Relaxed surfaces of K3Au3Sb2 (R-3m)

Miller indices refer to the conventional cell with roughly a = 6.2 Å, c = 21.5 Å. A slab's termination, or an adsorbate's site, needn't be the most stable one. Unless it was free, the lattice is the bulk crystal's, which may come from another functional.

A (0001) slab (18 Au, 18 K and 12 Sb atoms), relaxed in r2SCAN+rVV10 with the first 18 atoms held:
48
Lattice="6.1542 0 0 0 10.6594 0 0 0 37.1021" pbc="T T F"
K 0 3.553 14.961
K 3.077 8.883 14.961
Sb 3.077 1.777 16.543
Sb 0 7.106 16.543
K 0 0 16.837
K 3.077 5.33 16.837
Au 3.077 0 18.551
Au 1.539 2.665 18.551
Au 4.616 2.665 18.551
Au 0 5.33 18.551
Au 1.539 7.995 18.551
Au 4.616 7.995 18.551
K 0 0 20.265
K 3.077 5.33 20.265
Sb 0 3.553 20.559
Sb 3.077 8.883 20.559
K 3.077 1.777 22.141
K 0 7.106 22.141
K 0 10.658 8.573
Sb 3.077 8.93 9.317
Sb 0 3.513 9.384
K 0 6.921 9.45
K 3.077 1.997 9.601
Au 1.515 4.427 11.423
Au 4.639 4.427 11.423
Au 3.077 7.143 11.356
Au 1.595 9.763 11.429
Au 4.559 9.763 11.429
Au 0 1.811 11.469
K 0 7.106 13.049
K 3.077 1.784 13.093
Sb 3.077 5.375 13.366
Sb 0 10.62 13.393
Sb 0 0.039 23.709
Sb 3.077 5.285 23.736
K 3.077 8.876 24.009
K 0 3.554 24.053
Au 0 8.848 25.633
Au 1.595 0.896 25.673
Au 4.559 0.896 25.673
Au 3.077 3.517 25.746
Au 1.515 6.233 25.679
Au 4.639 6.233 25.679
K 3.077 8.662 27.501
K 0 3.739 27.652
Sb 0 7.147 27.718
Sb 3.077 1.729 27.785
K 0 0.001 28.529
